Relaxed structures from a DFT study of these cases:
- an O vacancy with added 2 H near the interface of amorphous Al2O3 on amorphous InGaZn4O7
- an O vacancy near the interface of amorphous Al2O3 on amorphous InGaZn4O7

They can include metastable forms and reference structures, such as a clean host or a free molecule. Learned potentials proposed many of the starting structures, and made any amorphous part.

A periodic cell (Al52Ga11H2In11O154Zn44), relaxed in r2SCAN:
274
Lattice="11 0 0 0 11 0 0 0 25.5228" pbc="T T T"
Al 3.631 1.36 0.046
Zn 3.572 4.4 0.05
Zn 0.554 1.325 0.202
O 5.521 3.891 0.172
O 8.568 7.753 0.178
Al 10.692 4.575 0.352
Zn 2.248 6.981 0.391
Zn 10.522 7.904 0.437
Zn 5.092 8.643 0.384
Ga 6.656 0.506 0.521
O 7.019 9.738 0.583
In 7.57 5.817 0.667
O 3.215 8.851 0.8
Zn 8.615 2.315 1.432
O 2.984 5.6 1.442
O 6.008 7.199 1.433
O 3.944 1.879 1.706
O 10.414 1.552 1.824
O 6.874 1.369 2.129
O 7.747 3.991 2.06
O 10.842 4.467 2.142
O 0.868 7.601 2.081
In 7.737 8.45 2.122
In 5.689 3.196 2.273
Zn 4.455 6.519 2.38
Zn 1.343 5.695 2.576
O 8.693 6.599 2.572
Zn 2.35 8.899 2.633
Zn 10.691 10.886 2.785
Ga 3.023 0.946 3.033
O 9.521 9.353 2.954
O 1.645 10.675 3.02
Zn 0.309 2.769 3.161
O 4.841 4.873 3.319
Zn 10.454 7.658 3.501
In 8.912 4.812 3.647
O 3.774 7.898 3.62
O 6.93 9.582 3.648
O 2.134 2.42 3.793
O 4.378 10.97 3.793
Zn 6.283 0.624 3.853
O 5.472 2.514 4.361
O 1.922 5.45 4.442
Zn 5.251 8.936 4.435
Ga 8.617 10.007 4.604
O 10.158 3.347 4.694
In 3.397 3.829 4.657
O 10.24 0.16 4.776
Zn 5.695 5.744 4.831
O 0.888 8.349 4.822
O 9.925 6.287 5.041
Zn 2.576 7.285 5.061
Zn 0.962 10.293 5.195
O 7.525 5.014 5.272
O 7.638 0.429 5.363
O 6.301 7.377 5.565
Zn 4.24 0.491 5.667
In 0.343 4.802 5.736
O 8.873 8.622 5.799
Zn 9.382 1.581 5.894
Ga 8.073 6.849 5.911
O 2.388 0.215 6.145
O 4.61 4.649 6.092
In 6.402 3.231 6.175
O 5.03 9.747 6.189
O 1.799 3.559 6.62
In 10.711 7.904 6.568
O 3.208 7.721 6.824
Zn 6.595 10.795 6.907
O 5.338 1.451 6.974
Zn 1.464 1.626 6.98
O 8.159 2.482 7.136
Zn 5.295 8.152 7.245
O 0.525 6.131 7.426
O 0.696 9.488 7.406
Zn 2.744 9.587 7.383
O 10.645 1.49 7.551
O 8.682 6.855 7.73
Zn 4.639 5.106 7.976
O 6.203 4.028 8.218
Zn 2.302 6.757 8.197
O 6.706 9.599 8.425
Zn 4.176 1.154 8.497
Zn 9.665 2.867 8.548
Ga 1.939 3.809 8.484
O 5.548 6.753 8.528
Zn 10.924 10.824 8.558
O 2.491 2.069 8.797
Zn 6.982 2.342 8.772
Zn 7.252 5.614 8.851
Zn 10.183 5.699 8.933
O 3.789 10.275 8.884
O 3.063 5.102 9.093
In 8.302 8.479 9.13
O 0.353 3.97 9.385
O 8.729 4.456 9.371
O 9.424 10.138 9.675
O 5.645 1.353 9.809
O 2.313 7.671 9.834
O 8.522 2.04 10.093
Zn 5.678 10.227 10.063
O 1.055 10.929 10.137
O 10.376 7.131 10.226
O 7.474 7.076 10.427
Zn 5.465 7.296 10.377
In 2.759 9.563 10.611
Ga 8.52 0.373 10.845
In 1.994 1.667 10.864
Ga 1.019 7.23 11.037
Ga 8.367 3.656 11.147
Zn 3.431 5.075 11.209
O 4.712 8.868 11.231
Ga 5.282 2.409 11.277
O 3.595 3.138 11.305
Zn 0.348 4.404 11.343
O 6.528 3.797 11.431
Zn 10.733 9.97 11.359
O 7.108 10.42 11.406
Zn 8.935 6.964 11.739
O 9.555 4.947 11.833
O 3.101 0.202 11.857
O 4.907 6.132 11.91
O 1.665 5.747 12.03
O 1.139 8.789 11.993
O 0.702 2.686 12.131
O 9.774 0.442 12.18
H 5.322 1.233 12.425
O 9.378 8.683 12.611
Zn 6.449 5.336 12.755
O 8.501 2.7 12.967
Zn 4.731 7.847 12.964
Zn 7.731 9.606 13.046
Ga 10.217 1.984 13.139
Al 3.938 0.439 13.319
O 8.007 6.273 13.6
Zn 0.001 8.624 13.657
Zn 9.662 5.283 13.784
O 3.002 7.524 13.848
Al 1.986 6.062 13.983
Zn 1.657 2.749 14.088
O 6.317 8.34 14.107
H 5.979 1.697 14.208
O 3.361 1.772 14.187
Zn 4.47 3.316 14.183
O 2.818 4.456 14.196
O 0.2 6.718 14.178
Ga 7.252 2.56 14.316
O 4.208 9.998 14.338
O 0.325 1.27 14.372
O 10.623 3.794 14.403
O 6.24 4.227 14.384
O 7.277 10.594 14.681
O 1.258 9.631 14.807
Al 2.858 8.889 14.935
Al 7.579 7.353 14.969
Al 5.788 9.803 15.275
Al 0.426 0.028 15.539
O 9.06 7.887 15.83
O 8.048 1.911 15.879
O 1.766 5.97 15.911
Al 8.187 0.187 16.03
O 4.364 5.769 16.032
Al 0.174 6.764 16
O 9.789 10.461 15.987
Al 10.864 3.868 16.122
Al 2.984 4.507 16.142
Al 5.925 4.86 16.106
O 1.583 3.273 16.242
O 4.651 3.322 16.223
O 6.876 6.423 16.274
O 5.365 0.198 16.57
O 10.111 5.485 16.584
O 3.19 8.404 16.586
O 6.287 8.898 16.722
O 1.012 0.554 17.028
O 7.444 4.19 16.981
Al 9.773 8.995 16.978
Al 4.91 1.824 17.129
O 0.366 8.208 17.058
O 9.989 2.964 17.284
Al 1.682 2.028 17.521
Al 8.578 5.418 17.549
Al 3.578 6.537 17.461
Al 8.077 2.605 17.562
Al 6.46 7.49 17.835
Al 1.944 8.673 17.834
O 7.767 10.936 17.756
O 3.348 1.567 17.95
O 3.074 4.79 17.934
Al 6.091 10.249 17.992
O 6.252 2.35 18.228
O 5.081 6.558 18.474
O 7.824 6.633 18.607
O 2.464 7.235 18.65
O 9.542 9.426 18.69
O 2.243 10.055 18.847
O 1.175 2.947 18.944
O 8.882 1.887 19.064
Al 10.279 3.1 19.109
O 9.184 4.574 19.104
O 6.023 8.834 19.119
Al 8.972 0.128 19.246
O 5.114 0.145 19.337
Al 3.354 0.366 19.255
Al 2.546 4.204 19.489
Al 5.791 3.104 19.736
O 3.99 3.131 20.106
O 6.495 4.699 20.081
O 1.161 5.309 20.075
Al 5.228 5.93 20.119
Al 10.043 8.496 20.086
Al 8.221 5.628 20.174
O 0.768 8.418 20.171
O 10.71 0.255 20.286
Al 2.052 6.976 20.353
Al 1.215 10.154 20.437
O 9.401 6.976 20.499
Al 5.067 8.649 20.598
O 7.789 10.826 20.573
O 3.595 5.593 20.653
O 2.482 0.431 20.805
Al 6.131 0.348 20.866
O 10.569 3.044 20.946
O 3.338 8.347 21.004
O 5.937 2.071 21.164
O 5.88 7.163 21.221
Al 0.599 4.381 21.434
Al 10.767 1.442 21.677
O 9.541 9.188 21.659
O 5.325 9.997 21.678
Al 4.284 2.639 21.851
O 8.382 5.556 22.047
O 2.212 3.769 22.052
O 1.851 6.646 22.158
Al 9.051 7.301 22.213
Al 8.433 10.495 22.242
O 0.982 10.069 22.382
O 9.259 1.144 22.539
Al 3.304 5.342 22.525
Al 2.376 0.326 22.597
O 3.987 1.158 22.785
O 4.736 4.093 22.819
Al 2.994 8.078 22.773
O 1.089 1.622 22.944
O 6.864 0.323 23.021
O 10.804 4.816 22.974
O 7.652 7.944 23.024
Al 5.993 7.224 23.107
O 4.227 6.832 23.186
O 10.456 7.5 23.302
O 7.566 3.382 23.406
Al 8.972 4.581 23.352
Al 10.641 9.317 23.391
Al 5.093 10.576 23.401
O 3.282 9.853 23.509
Al 7.919 1.665 23.567
Al 0.838 6.359 23.676
Al 1.659 3.266 23.78
O 8.99 9.955 23.91
Al 6.053 4.218 24.009
O 2.29 5.095 24.1
O 5.77 8.871 24.108
O 6.55 5.881 24.225
O 1.953 7.873 24.246
Al 7.718 8.9 24.565
O 3.042 2.746 24.755
Al 2.135 9.579 25.027
O 5.06 0.419 25.1
O 0.41 3.158 25.114
O 9.084 4.73 25.135
O 0.312 9.548 25.108
O 8.03 1.483 25.292
O 0.351 6.143 25.439
O 2.187 0.332 25.511

A periodic cell (Al52Ga11H2In11O154Zn44, charge +2), relaxed in r2SCAN:
274
Lattice="11 0 0 0 11 0 0 0 25.5228" pbc="T T T"
Al 3.633 1.349 0.017
Zn 3.562 4.383 0.049
Zn 0.554 1.317 0.182
O 5.514 3.9 0.167
O 8.571 7.762 0.18
Zn 2.292 6.944 0.341
Al 10.696 4.577 0.359
Zn 10.531 7.903 0.424
Zn 5.099 8.639 0.373
Ga 6.663 0.508 0.484
O 7.017 9.737 0.582
In 7.57 5.832 0.658
O 3.218 8.833 0.783
Zn 8.604 2.341 1.395
O 2.991 5.591 1.45
O 6.005 7.201 1.45
O 3.94 1.882 1.677
O 10.404 1.572 1.811
O 6.87 1.371 2.095
O 7.724 4.002 2.063
O 0.849 7.612 2.104
In 7.728 8.461 2.126
In 5.667 3.195 2.236
O 10.839 4.482 2.156
Zn 4.459 6.502 2.393
Zn 1.347 5.716 2.57
O 8.697 6.618 2.573
Zn 2.349 8.898 2.585
Zn 10.638 10.905 2.745
Ga 3.017 0.962 2.996
O 9.495 9.369 2.988
O 1.621 10.684 2.998
Zn 0.305 2.781 3.156
O 4.823 4.857 3.372
Zn 10.438 7.669 3.505
In 8.902 4.834 3.633
O 3.753 7.892 3.612
O 6.918 9.574 3.688
Zn 6.258 0.546 3.753
O 2.132 2.422 3.791
O 4.332 10.934 3.767
O 5.402 2.417 4.281
Zn 5.205 8.935 4.418
O 1.919 5.474 4.462
Ga 8.625 10.031 4.632
O 10.142 3.363 4.704
In 3.367 3.841 4.701
O 10.25 0.177 4.78
Zn 5.718 5.727 4.847
O 0.872 8.405 4.85
Zn 1.05 10.366 5.013
O 9.855 6.339 5.073
Zn 2.553 7.328 5.061
O 7.517 4.961 5.273
O 7.632 0.488 5.355
Zn 4.235 0.524 5.633
O 6.304 7.35 5.612
In 0.31 4.848 5.725
Zn 9.397 1.631 5.87
In 6.462 3.097 5.942
O 8.833 8.684 5.893
Ga 8.081 6.859 5.985
O 2.376 0.233 6.146
O 4.766 4.477 6.14
O 4.976 9.758 6.17
O 1.77 3.549 6.575
In 10.701 8.031 6.588
O 3.235 7.718 6.822
Zn 6.577 10.748 6.842
O 5.382 1.472 6.983
Zn 1.431 1.639 6.963
O 8.11 2.597 7.13
Zn 5.287 8.131 7.232
Zn 2.798 9.607 7.347
O 0.447 6.191 7.383
O 10.604 1.49 7.539
O 0.817 9.367 7.639
O 8.554 6.873 7.841
Zn 4.641 5.085 7.946
Zn 2.189 6.811 8.152
Ga 1.915 3.836 8.446
O 6.548 9.609 8.395
Zn 4.204 1.197 8.5
Zn 10.955 10.823 8.527
Zn 6.957 2.217 8.641
Zn 9.678 2.885 8.566
O 5.531 6.742 8.592
O 2.531 2.129 8.844
O 2.996 5.177 8.895
Zn 10.113 5.742 8.858
O 3.755 10.352 8.905
O 5.877 3.925 8.951
Zn 7.147 5.621 9.071
In 8.026 8.494 9.238
O 0.312 3.966 9.332
O 8.692 4.468 9.358
O 9.404 10.061 9.553
O 5.637 1.403 9.911
O 2.577 7.644 9.871
O 8.5 2.032 10.067
Zn 5.567 10.271 10.103
O 1.023 0.009 10.163
O 10.661 7.032 10.196
Zn 4.568 7.232 10.194
Ga 5.352 3.141 10.592
O 7.56 6.966 10.608
In 2.698 9.685 10.611
Ga 8.486 0.316 10.693
In 2.115 1.701 10.907
Ga 8.414 3.678 11.138
Ga 1.264 7.146 11.056
O 4.61 8.918 11.229
Zn 10.681 9.832 11.186
O 7.187 10.177 11.206
Zn 0.36 4.4 11.268
O 3.742 3.131 11.472
O 6.657 4.016 11.59
Zn 9.261 6.978 11.6
O 9.601 4.981 11.837
O 4.812 6.24 11.911
O 1.173 8.772 11.927
O 2.983 0.196 12.063
O 9.696 0.284 12.077
O 0.687 2.666 12.084
Zn 6.694 5.951 12.128
Zn 3.508 4.893 12.202
O 1.633 5.686 12.157
O 9.425 8.645 12.571
Ga 10.219 1.794 12.917
O 8.613 2.707 12.923
Zn 4.689 7.967 12.962
Zn 7.744 9.574 12.976
H 5.866 1.934 13.619
Zn 0.081 8.691 13.575
O 7.951 6.216 13.702
Al 2.931 0.013 13.77
Zn 9.674 5.336 13.773
O 2.944 7.428 13.9
Zn 1.487 2.843 14.133
Zn 4.42 2.786 14.125
O 2.902 4.414 14.126
Al 1.854 6.004 14.068
O 6.349 8.381 14.05
Ga 7.271 2.582 14.176
H 7.151 5.025 14.17
O 0.191 6.886 14.233
O 0.158 1.322 14.359
O 3.004 1.581 14.424
O 4.136 9.847 14.43
O 10.885 4.109 14.462
O 6.524 4.296 14.494
O 1.557 9.939 14.629
O 7.245 10.685 14.556
Al 7.539 7.4 15.019
Al 2.901 8.702 15.07
Al 5.785 9.853 15.216
Al 0.394 0.109 15.537
O 7.935 1.946 15.795
Al 8.168 0.216 15.939
O 1.672 5.855 15.916
O 9.036 7.906 15.851
O 9.776 10.456 15.87
Al 0.132 6.827 16.027
O 4.707 3.248 16.063
Al 3.058 4.434 16.124
O 4.351 5.723 16.051
Al 10.975 4.04 16.205
Al 5.939 4.86 16.15
O 1.629 3.259 16.251
O 6.796 6.46 16.279
O 5.385 0.218 16.511
O 10.118 5.586 16.704
O 3.158 8.278 16.704
O 6.317 8.924 16.66
O 0.401 8.334 16.954
Al 9.748 9.047 16.956
O 0.929 0.573 17.053
Al 4.92 1.816 17.118
O 7.442 4.24 17.052
O 9.977 3.06 17.228
Al 1.686 2.015 17.521
Al 8.078 2.63 17.506
Al 3.576 6.479 17.508
Al 8.61 5.414 17.646
O 7.799 10.95 17.676
Al 6.447 7.503 17.827
O 3.354 1.558 17.918
O 3.134 4.704 17.932
Al 6.117 10.265 17.947
Al 1.897 8.614 17.965
O 6.241 2.375 18.198
O 5.068 6.569 18.497
O 7.803 6.644 18.629
O 2.395 7.112 18.661
O 9.539 9.435 18.665
O 2.288 10.065 18.828
O 1.163 2.939 18.925
O 8.898 1.891 18.987
Al 10.276 3.107 19.097
O 6.009 8.852 19.072
Al 8.993 0.142 19.22
O 9.191 4.579 19.168
O 5.148 0.175 19.293
Al 3.385 0.38 19.252
Al 2.549 4.169 19.5
Al 5.794 3.1 19.73
O 0.774 8.439 20.046
O 3.988 3.096 20.109
O 6.489 4.694 20.095
O 1.158 5.27 20.08
Al 5.226 5.924 20.135
Al 10.036 8.502 20.068
Al 8.204 5.638 20.212
O 10.713 0.26 20.258
Al 2.052 6.918 20.37
Al 1.221 10.171 20.412
O 9.41 6.981 20.501
O 7.805 10.827 20.538
Al 5.064 8.644 20.566
O 3.591 5.569 20.657
Al 6.149 0.345 20.847
O 2.488 0.443 20.788
O 10.567 3.025 20.935
O 3.331 8.322 20.973
O 5.956 2.067 21.154
O 5.886 7.173 21.207
Al 0.585 4.359 21.442
O 9.558 9.192 21.645
O 5.314 9.999 21.64
Al 10.769 1.431 21.668
Al 4.305 2.625 21.854
O 2.2 3.764 22.061
O 8.377 5.573 22.066
O 1.835 6.645 22.154
Al 9.056 7.311 22.214
Al 8.437 10.49 22.223
O 0.991 10.051 22.342
O 9.255 1.138 22.515
Al 3.304 5.327 22.532
Al 2.38 0.32 22.58
O 3.994 1.146 22.776
O 4.737 4.086 22.816
Al 2.99 8.076 22.754
O 1.085 1.603 22.944
O 6.865 0.314 22.988
O 10.796 4.812 22.979
O 7.652 7.959 23.011
Al 5.993 7.233 23.097
O 4.225 6.831 23.168
O 10.455 7.504 23.306
O 7.564 3.388 23.401
Al 8.968 4.585 23.362
Al 10.647 9.321 23.38
Al 5.093 10.569 23.376
Al 7.915 1.667 23.536
O 3.28 9.848 23.49
Al 0.828 6.356 23.674
Al 1.655 3.257 23.778
O 8.995 9.959 23.896
Al 6.054 4.227 24.005
O 2.292 5.1 24.105
O 5.769 8.876 24.096
O 6.547 5.892 24.224
O 1.952 7.872 24.232
Al 7.726 8.905 24.557
O 3.045 2.739 24.737
Al 2.139 9.572 25.015
O 5.065 0.413 25.077
O 0.416 3.159 25.121
O 9.084 4.727 25.147
O 0.317 9.554 25.096
O 8.036 1.484 25.263
O 0.361 6.144 25.445
O 2.192 0.321 25.515

A periodic cell (Al52Ga11H2In11O154Zn44, charge +2), relaxed in r2SCAN:
274
Lattice="11 0 0 0 11 0 0 0 25.5228" pbc="T T T"
Al 3.625 1.343 0.026
Zn 3.555 4.383 0.045
Zn 0.553 1.321 0.174
O 5.511 3.9 0.173
O 8.562 7.748 0.18
Al 10.688 4.575 0.363
Zn 2.275 6.937 0.356
Zn 10.522 7.895 0.437
Zn 5.092 8.633 0.371
Ga 6.658 0.497 0.487
O 7.008 9.726 0.579
In 7.561 5.824 0.662
O 3.213 8.827 0.796
Zn 8.609 2.328 1.39
O 2.989 5.582 1.459
O 6.003 7.196 1.45
O 3.93 1.873 1.689
O 10.414 1.57 1.814
O 6.867 1.366 2.095
O 7.737 3.991 2.067
O 0.861 7.598 2.115
In 7.735 8.455 2.12
In 5.676 3.19 2.228
O 10.839 4.474 2.166
Zn 4.456 6.504 2.391
Zn 1.351 5.707 2.588
O 8.697 6.617 2.591
Zn 2.358 8.886 2.608
Zn 10.672 10.897 2.737
Ga 3.023 0.95 3.018
O 9.513 9.373 2.961
O 1.636 10.671 3.027
Zn 0.316 2.768 3.163
O 4.844 4.859 3.361
Zn 10.449 7.676 3.512
In 8.934 4.818 3.626
O 3.764 7.88 3.636
O 6.93 9.582 3.669
Zn 6.259 0.546 3.757
O 2.136 2.406 3.829
O 4.345 10.927 3.784
O 5.391 2.43 4.28
Zn 5.239 8.915 4.42
O 1.945 5.454 4.474
Ga 8.639 10.046 4.6
O 10.176 3.357 4.726
In 3.407 3.832 4.673
O 10.262 0.186 4.77
Zn 5.736 5.721 4.839
O 0.889 8.384 4.865
O 9.902 6.314 5.063
Zn 2.568 7.315 5.09
Zn 1.033 10.342 5.069
O 7.638 0.49 5.343
O 7.535 4.953 5.261
O 6.327 7.35 5.579
Zn 4.244 0.478 5.653
In 0.347 4.84 5.75
O 8.864 8.676 5.818
Zn 9.411 1.631 5.861
In 6.457 3.096 5.941
Ga 8.11 6.865 5.915
O 4.758 4.487 6.147
O 2.388 0.226 6.181
O 5.022 9.737 6.178
In 10.704 7.98 6.597
O 1.811 3.578 6.654
Zn 6.618 10.727 6.849
Zn 1.443 1.663 6.93
O 3.229 7.707 6.866
O 5.383 1.453 6.985
O 8.108 2.578 7.116
Zn 5.306 8.131 7.231
O 0.531 6.175 7.424
Zn 2.741 9.585 7.403
O 10.632 1.524 7.542
O 0.746 9.435 7.572
O 8.704 6.904 7.733
Zn 4.611 5.078 7.954
Zn 2.251 6.83 8.256
O 6.663 9.587 8.407
Zn 4.158 1.148 8.475
Zn 9.671 2.908 8.529
Ga 1.897 3.831 8.516
O 5.549 6.698 8.501
Zn 6.93 2.176 8.6
Zn 10.975 10.867 8.579
O 2.538 2.14 8.921
O 5.875 3.914 8.912
Zn 10.153 5.768 8.891
O 3.747 10.304 8.931
Zn 7.172 5.628 8.962
O 3.03 5.133 9.109
In 8.282 8.505 9.134
O 8.684 4.502 9.268
O 0.3 4.016 9.382
O 9.416 10.178 9.621
O 5.593 1.4 9.856
O 8.505 2.075 10.043
O 2.311 7.643 9.961
Zn 5.587 10.269 10.051
O 10.334 7.168 10.226
O 1.05 10.97 10.209
Zn 5.432 7.328 10.349
O 7.428 7.093 10.414
Ga 5.342 3.116 10.534
Ga 8.451 0.385 10.739
In 2.715 9.58 10.675
In 2.114 1.658 10.957
Ga 8.401 3.715 11.032
Ga 0.938 7.266 11.104
Zn 3.326 5.305 11.151
O 4.673 8.872 11.204
Zn 10.668 9.956 11.326
O 7.065 10.411 11.291
Zn 0.36 4.412 11.351
O 3.759 3.301 11.48
O 6.661 3.888 11.558
Zn 8.871 6.899 11.721
O 9.563 4.963 11.779
O 4.89 6.165 11.899
O 3.049 0.156 12.038
O 0.687 2.666 12.102
O 1.61 5.777 12.078
O 1.011 8.804 12.106
O 9.632 0.382 12.153
O 9.202 8.672 12.509
Zn 6.382 5.375 12.818
Zn 4.757 7.93 12.948
Ga 10.2 1.86 13.016
Zn 7.599 9.669 12.968
O 8.64 2.865 13.091
H 5.975 1.664 13.411
Zn 4.304 3.334 13.473
O 7.988 6.199 13.619
Zn 10.658 8.404 13.628
Al 3.059 0.1 13.768
Zn 9.328 4.834 13.752
O 3.094 7.486 13.895
Al 2.034 6.065 14.037
O 6.37 8.381 14.04
Ga 7.121 2.438 14.14
Zn 1.504 2.902 14.125
O 3.208 1.771 14.155
O 2.827 4.444 14.189
O 0.23 1.367 14.392
O 6.118 4.09 14.367
O 0.435 6.905 14.357
O 4.24 9.913 14.4
O 10.849 4.114 14.495
O 7.27 10.666 14.629
O 1.756 10.128 14.716
Al 7.627 7.417 14.911
Al 2.963 8.796 15.035
H 3.831 2.246 15.321
Al 5.815 9.847 15.261
Al 0.472 0.127 15.553
O 9.102 7.971 15.713
O 7.892 1.936 15.79
O 9.834 10.479 15.867
Al 8.221 0.224 15.964
O 4.283 2.859 16.036
Al 6.105 4.959 15.972
O 1.94 5.927 16.036
O 4.451 5.505 16.101
Al 0.369 6.759 16.112
Al 10.915 3.968 16.22
Al 3.054 4.328 16.152
O 6.832 6.539 16.173
O 1.56 3.231 16.299
O 5.344 0.17 16.584
O 3.237 8.301 16.66
O 6.355 8.93 16.69
O 10.247 5.59 16.77
O 7.522 4.278 16.895
Al 9.814 9.032 16.91
O 0.462 8.331 16.962
O 0.896 0.582 17.114
Al 4.858 1.712 17.26
O 9.906 3.044 17.255
Al 3.526 6.392 17.444
Al 8.042 2.638 17.48
Al 1.649 2.013 17.612
Al 8.686 5.403 17.639
O 7.804 10.971 17.691
Al 6.431 7.495 17.793
Al 1.992 8.624 17.906
O 3.138 4.629 17.973
Al 6.139 10.243 17.973
O 3.288 1.512 18.052
O 6.197 2.486 18.153
O 5.036 6.58 18.45
O 7.795 6.619 18.56
O 2.393 7.11 18.636
O 9.555 9.426 18.629
O 2.295 10.017 18.874
O 8.838 1.898 19.012
O 1.102 2.952 18.984
Al 10.222 3.094 19.138
O 6.001 8.842 19.09
Al 8.991 0.139 19.21
O 9.155 4.571 19.178
O 5.173 0.213 19.301
Al 3.385 0.318 19.329
Al 2.535 4.173 19.551
Al 5.772 3.124 19.738
O 6.463 4.718 20.079
O 1.126 5.289 20.09
Al 5.188 5.94 20.089
O 0.749 8.406 20.124
Al 10.016 8.501 20.053
O 3.981 3.092 20.152
Al 8.156 5.646 20.198
O 10.706 0.254 20.265
Al 2.018 6.936 20.356
Al 1.202 10.136 20.446
O 9.337 6.999 20.474
O 7.81 10.808 20.538
O 3.57 5.565 20.65
Al 5.058 8.635 20.577
O 2.47 0.405 20.831
Al 6.169 0.352 20.873
O 10.516 3.028 20.974
O 3.325 8.318 20.98
O 5.978 2.082 21.154
O 5.871 7.156 21.197
Al 0.551 4.368 21.445
O 9.55 9.182 21.645
O 5.298 10.005 21.634
Al 10.763 1.425 21.681
Al 4.331 2.612 21.872
O 2.167 3.779 22.056
O 8.37 5.567 22.056
O 1.834 6.643 22.159
Al 9.043 7.309 22.202
Al 8.439 10.479 22.223
O 0.967 10.055 22.38
O 9.252 1.122 22.527
Al 3.286 5.326 22.525
Al 2.366 0.313 22.614
O 3.994 1.138 22.786
O 4.724 4.08 22.83
Al 2.981 8.064 22.758
O 6.855 0.314 22.97
O 1.079 1.607 22.957
O 10.782 4.822 22.991
O 7.639 7.95 23.005
Al 5.984 7.218 23.09
O 4.219 6.821 23.169
O 10.44 7.495 23.305
O 7.557 3.383 23.406
Al 8.957 4.588 23.362
Al 10.632 9.309 23.396
Al 5.08 10.56 23.378
Al 7.909 1.662 23.534
O 3.272 9.838 23.499
Al 0.819 6.354 23.676
Al 1.648 3.262 23.778
O 8.98 9.947 23.901
Al 6.048 4.223 24.008
O 2.285 5.095 24.11
O 5.76 8.87 24.092
O 6.544 5.886 24.224
O 1.945 7.863 24.242
Al 7.712 8.889 24.555
O 3.034 2.733 24.744
Al 2.129 9.559 25.024
O 5.059 0.409 25.082
O 0.41 3.162 25.124
O 0.304 9.538 25.115
O 9.074 4.721 25.152
O 8.028 1.473 25.262
O 2.183 0.313 25.508
O 0.352 6.142 25.453
